Relaxed structures: Fm-3m KF(100) on P212121 GeF2(100)

6 cells of KF(100) on 2 of GeF2(100), with [001] along [010]; the film is strained by +0.5% and −3.5% in the plane and +0.8% along its normal. The learned potential PET-MAD placed the film on the substrate, for up to three pairs of terminations. DFT then relaxed up to 6 Å on each side of the interface, with the rest of the substrate held and the rest of the film rigid, and the same atoms of each slab alone.

The interface (114 F, 36 Ge and 42 K atoms), relaxed in r2SCAN+rVV10:
192
Lattice="5.0903 0 0 0 15.9039 0 0 0 53.76" pbc="T T F"
Ge 2.649 5.119 7.439
Ge 2.649 13.071 7.439
F 1.273 6.227 8.068
F 1.273 14.178 8.068
F 4.541 0.213 8.46
F 2.059 3.742 8.453
F 4.541 8.165 8.46
F 2.059 11.694 8.453
F 3.81 5.65 8.892
F 3.81 13.602 8.892
Ge 0.031 2.851 9.648
Ge 0.02 6.976 9.631
Ge 0.031 10.803 9.648
Ge 0.02 14.928 9.631
F 1.28 1.584 10.334
F 1.28 9.536 10.334
F 3.044 7.572 10.782
F 3.044 15.523 10.782
F 0.544 4.048 10.934
F 0.544 12 10.934
F 3.83 2.12 11.1
F 3.83 10.072 11.1
Ge 2.552 0.966 11.907
Ge 2.552 8.918 11.907
Ge 2.557 4.947 12.079
Ge 2.557 12.899 12.079
F 1.353 6.185 12.794
F 1.353 14.137 12.794
F 4.635 0.231 13.05
F 4.635 8.183 13.05
F 2.073 3.723 13.384
F 2.073 11.675 13.384
F 3.895 5.687 13.518
F 3.895 13.639 13.518
Ge 0.04 2.977 14.285
Ge 5.051 6.953 14.333
Ge 0.04 10.929 14.285
Ge 5.051 14.905 14.333
F 1.195 1.711 15.1
F 1.195 9.663 15.1
F 3.017 7.699 15.234
F 3.017 15.651 15.234
F 0.472 4.229 15.589
F 0.472 12.181 15.589
F 3.74 2.265 15.724
F 3.74 10.217 15.724
Ge 2.585 0.999 16.539
Ge 2.506 4.975 16.49
Ge 2.585 8.951 16.539
Ge 2.506 12.927 16.49
F 1.35 6.241 17.305
F 1.35 14.193 17.305
F 4.619 0.253 17.439
F 4.619 8.205 17.439
F 2.073 3.723 17.794
F 2.073 11.675 17.794
F 3.895 5.687 17.929
F 3.895 13.639 17.929
Ge 0.04 2.977 18.695
Ge 5.051 6.953 18.744
Ge 0.04 10.929 18.695
Ge 5.051 14.905 18.744
F 1.195 1.711 19.51
F 1.195 9.663 19.51
F 3.017 7.699 19.644
F 3.017 15.651 19.644
F 0.472 4.229 20
F 0.472 12.181 20
F 3.74 2.265 20.134
F 3.74 10.217 20.134
Ge 2.585 0.999 20.949
Ge 2.506 4.975 20.9
Ge 2.585 8.951 20.949
Ge 2.506 12.927 20.9
F 1.35 6.241 21.715
F 1.35 14.193 21.715
F 4.561 0.29 21.93
F 4.608 8.174 21.9
F 2.071 3.732 22.191
F 2.093 11.679 22.163
F 3.868 5.702 22.437
F 3.849 13.717 22.453
Ge 5.086 6.928 23.181
Ge 5.062 10.922 23.155
Ge 0.013 14.914 23.164
Ge 0.29 2.973 23.583
F 1.053 9.621 23.908
F 1.58 1.715 24.072
F 3.219 7.869 24.338
F 3.614 10.441 24.549
F 0.536 12.154 24.462
F 3.293 15.655 24.685
F 1.005 4.14 24.836
F 4.173 2.147 25.209
Ge 2.624 9.138 25.505
Ge 2.146 12.877 25.613
Ge 2.751 1.063 25.805
Ge 2.622 5.12 25.914
F 1.003 14.322 25.918
F 1.413 6.448 26.132
F 4.455 9.035 26.62
F 1.459 11.977 27.026
F 2.111 4.257 27.405
F 4.261 0.209 27.554
F 3.902 13.533 27.579
F 4.09 6.731 27.774
Ge 0.327 7.96 27.834
Ge 0.2 14.64 27.998
K 4.581 11.575 29.279
F 4.549 8.829 29.401
K 1.824 3.64 29.998
F 4.62 14.35 29.999
K 4.404 1.128 30.227
K 4.261 6.087 30.334
K 2.083 8.969 30.333
F 2.021 11.534 30.277
F 1.864 0.917 30.387
F 4.374 3.618 30.436
F 1.709 6.426 30.433
K 2.136 14.184 30.411
F 4.45 0.928 32.941
F 1.889 3.65 32.945
F 1.958 8.942 32.91
K 1.956 11.598 32.9
K 1.905 1.025 32.951
K 4.435 3.611 32.979
K 1.854 6.244 32.984
F 4.397 6.367 32.963
K 4.504 8.972 33.034
F 4.502 11.564 32.967
F 1.981 14.23 32.972
K 4.53 14.214 32.952
F 1.926 0.986 35.615
K 4.471 0.986 35.615
K 1.926 3.637 35.615
F 4.471 3.637 35.615
F 1.926 6.287 35.615
K 4.471 6.287 35.615
K 1.926 8.938 35.615
F 4.471 8.938 35.615
F 1.926 11.589 35.615
K 4.471 11.589 35.615
K 1.926 14.239 35.615
F 4.471 14.239 35.615
K 1.926 0.986 38.275
F 4.471 0.986 38.275
F 1.926 3.637 38.275
K 4.471 3.637 38.275
K 1.926 6.287 38.275
F 4.471 6.287 38.275
F 1.926 8.938 38.275
K 4.471 8.938 38.275
K 1.926 11.589 38.275
F 4.471 11.589 38.275
F 1.926 14.239 38.275
K 4.471 14.239 38.275
F 1.926 0.986 40.935
K 4.471 0.986 40.935
K 1.926 3.637 40.935
F 4.471 3.637 40.935
F 1.926 6.287 40.935
K 4.471 6.287 40.935
K 1.926 8.938 40.935
F 4.471 8.938 40.935
F 1.926 11.589 40.935
K 4.471 11.589 40.935
K 1.926 14.239 40.935
F 4.471 14.239 40.935
K 1.934 0.994 43.596
F 4.477 0.99 43.605
F 1.932 3.64 43.605
K 4.479 3.645 43.596
K 1.934 6.295 43.596
F 4.477 6.291 43.605
F 1.932 8.942 43.605
K 4.479 8.946 43.596
K 1.934 11.597 43.596
F 4.477 11.592 43.605
F 1.932 14.243 43.605
K 4.479 14.247 43.596
F 1.925 0.985 46.236
F 4.47 3.635 46.236
F 1.925 6.286 46.236
F 4.47 8.936 46.236
F 1.925 11.587 46.236
F 4.47 14.238 46.236
K 4.47 0.986 46.259
K 1.925 3.637 46.259
K 4.47 6.288 46.259
K 1.925 8.938 46.259
K 4.47 11.589 46.259
K 1.925 14.24 46.259

The strained slab of Fm-3m KF(100) alone (42 F and 42 K atoms), relaxed in r2SCAN+rVV10:
84
Lattice="5.0903 0 0 0 15.9039 0 0 0 30.24" pbc="T T F"
K 4.468 1.003 7.136
K 1.923 3.654 7.136
K 4.468 6.304 7.136
K 1.923 8.955 7.136
K 4.468 11.606 7.136
K 1.923 14.256 7.136
F 1.923 1.003 7.153
F 4.468 3.653 7.153
F 1.923 6.304 7.153
F 4.468 8.955 7.153
F 1.923 11.605 7.153
F 4.468 14.256 7.153
K 1.924 1.003 9.801
F 4.468 1.003 9.795
F 1.923 3.654 9.795
K 4.469 3.654 9.801
K 1.924 6.304 9.801
F 4.468 6.304 9.795
F 1.923 8.955 9.795
K 4.469 8.955 9.801
K 1.924 11.606 9.801
F 4.468 11.606 9.795
F 1.923 14.256 9.795
K 4.469 14.256 9.801
F 1.924 1.003 12.46
K 4.469 1.003 12.46
K 1.924 3.654 12.46
F 4.469 3.654 12.46
F 1.924 6.304 12.46
K 4.469 6.304 12.46
K 1.924 8.955 12.46
F 4.469 8.955 12.46
F 1.924 11.605 12.46
K 4.469 11.605 12.46
K 1.924 14.256 12.46
F 4.469 14.256 12.46
K 1.924 1.003 15.12
F 4.469 1.003 15.12
F 1.924 3.654 15.12
K 4.469 3.654 15.12
K 1.924 6.304 15.12
F 4.469 6.304 15.12
F 1.924 8.955 15.12
K 4.469 8.955 15.12
K 1.924 11.605 15.12
F 4.469 11.605 15.12
F 1.924 14.256 15.12
K 4.469 14.256 15.12
F 1.924 1.003 17.78
K 4.469 1.003 17.78
K 1.924 3.654 17.78
F 4.469 3.654 17.78
F 1.924 6.304 17.78
K 4.469 6.304 17.78
K 1.924 8.955 17.78
F 4.469 8.955 17.78
F 1.924 11.605 17.78
K 4.469 11.605 17.78
K 1.924 14.256 17.78
F 4.469 14.256 17.78
K 1.932 1.01 20.441
F 4.475 1.006 20.45
F 1.93 3.657 20.45
K 4.477 3.661 20.441
K 1.932 6.312 20.441
F 4.475 6.308 20.45
F 1.93 8.958 20.45
K 4.477 8.963 20.441
K 1.932 11.613 20.441
F 4.475 11.609 20.45
F 1.93 14.26 20.45
K 4.477 14.264 20.441
F 1.922 1.001 23.081
K 4.468 1.003 23.104
K 1.923 3.654 23.104
F 4.468 3.652 23.081
F 1.922 6.302 23.081
K 4.468 6.304 23.104
K 1.923 8.955 23.104
F 4.468 8.953 23.081
F 1.922 11.604 23.081
K 4.468 11.605 23.104
K 1.923 14.256 23.104
F 4.468 14.254 23.081
